Relaxed surfaces of AgAu3Cu4 (I4/mmm)

Miller indices refer to the conventional cell with roughly a = 5.7 Å, c = 7.2 Å. A slab's termination, or an adsorbate's site, needn't be the most stable one. Unless it was free, the lattice is the bulk crystal's, which may come from another functional.

A (101) slab (3 Ag, 9 Au and 12 Cu atoms), relaxed in r2SCAN with the first 8 atoms held:
24
Lattice="5.3859 0 0 2.3847 4.8292 0 0 0 25.5361" pbc="T T F"
Au 0.616 0.383 11.654
Cu 3.309 0.383 11.654
Cu 1.809 2.798 11.654
Au 4.502 2.798 11.654
Au 2.117 1.316 13.882
Cu 4.81 1.316 13.882
Cu 3.309 3.73 13.882
Ag 6.002 3.73 13.882
Au 1.45 0.901 7.181
Cu 4.164 0.87 7.238
Cu 2.624 3.349 7.238
Au 5.272 3.277 7.213
Ag 2.975 1.849 9.429
Cu 5.665 1.829 9.421
Cu 4.148 4.27 9.421
Au 6.838 4.249 9.459
Au 3.703 2.302 16.05
Au 7.546 4.69 16.092
Cu 6.391 2.242 16.155
Cu 4.84 4.738 16.155
Cu 3.879 0.798 18.23
Cu 2.433 3.125 18.23
Au 5.172 3.214 18.351
Ag 1.215 0.755 18.474

A (110) slab (3 Ag, 9 Au and 12 Cu atoms), relaxed in r2SCAN with the first 8 atoms held:
24
Lattice="5.3859 0 0 -0.6165 5.3505 0 0 0 24.4511" pbc="T T F"
Au 0 0 11.22
Cu 2.693 0 11.22
Cu -0.308 2.675 11.22
Ag 2.385 2.675 11.22
Cu 1.192 1.338 13.231
Au 3.885 1.338 13.231
Au 0.884 4.013 13.231
Cu 3.577 4.013 13.231
Ag 0 0 7.11
Au 2.385 2.675 7.205
Cu 2.693 0 7.331
Cu -0.308 2.675 7.331
Cu 1.185 1.329 9.164
Au 3.894 1.33 9.223
Au 0.876 4.02 9.223
Cu 3.585 4.022 9.164
Ag 0 0 15.233
Au 2.385 2.675 15.232
Cu 2.693 0 15.276
Cu -0.308 2.675 15.276
Cu 1.206 1.353 17.18
Cu 3.563 3.997 17.18
Au 3.914 1.312 17.253
Au 0.856 4.038 17.253

A (100) slab (4 Ag, 12 Au and 16 Cu atoms), relaxed in r2SCAN:
32
Lattice="5.6858 0 0 0 7.1676 0 0 0 25.7715" pbc="T T F"
Cu 1.285 1.756 7.616
Cu 4.4 1.756 7.616
Ag 2.843 3.745 8.438
Au 0 3.818 8.538
Au 0 6.848 8.552
Au 2.843 7.091 8.573
Cu 1.412 1.824 10.014
Cu 4.273 1.824 10.014
Cu 1.493 5.357 10.113
Cu 4.192 5.357 10.113
Ag 0 0.03 11.431
Au 2.843 0.078 11.467
Au 2.843 3.517 11.471
Au 0 3.571 11.458
Cu 1.447 5.383 12.839
Cu 4.239 5.383 12.839
Cu 1.396 1.799 12.932
Cu 4.289 1.799 12.932
Ag 2.843 3.614 14.34
Au 0 3.662 14.304
Au 0 7.101 14.3
Au 2.843 7.154 14.314
Cu 1.349 1.773 15.659
Cu 4.336 1.773 15.659
Cu 1.43 5.407 15.757
Cu 4.255 5.407 15.757
Au 2.843 0.234 17.233
Au 2.843 3.264 17.22
Au 0 3.507 17.198
Ag 0 0.161 17.334
Cu 1.557 5.34 18.156
Cu 4.128 5.34 18.156

A (112) slab (4 Ag, 12 Au and 16 Cu atoms), relaxed in r2SCAN:
32
Lattice="5.3859 0 0 0 8.0409 0 0 0 25.1009" pbc="T T F"
Au 1.431 2.004 7.324
Cu 4.196 1.968 7.537
Ag 2.893 4.112 8.406
Cu 0.199 0.094 8.615
Cu 0.212 3.885 8.634
Au 2.848 7.991 8.58
Au 4.471 6.023 9.673
Cu 1.716 6.007 9.831
Cu 1.663 2.052 9.874
Au 4.312 2.017 10.129
Cu 3.195 4.191 11.145
Cu 3.24 7.87 11.202
Ag 0.569 8.025 11.247
Au 0.536 4.058 11.26
Au 2.264 2.016 12.427
Cu 4.641 6.036 12.408
Cu 4.979 2.016 12.693
Au 1.97 6.036 12.674
Au 3.698 0.037 13.841
Cu 0.994 3.849 13.899
Ag 3.665 4.005 13.854
Cu 1.039 0.171 13.956
Au 5.308 6.037 14.972
Cu 2.571 6.072 15.226
Cu 2.518 1.987 15.27
Au 5.149 2.003 15.427
Au 1.386 3.97 16.521
Cu 4.036 4.115 16.486
Cu 4.022 7.905 16.467
Ag 1.341 0.092 16.695
Cu 0.038 5.988 17.564
Au 2.803 6.025 17.777
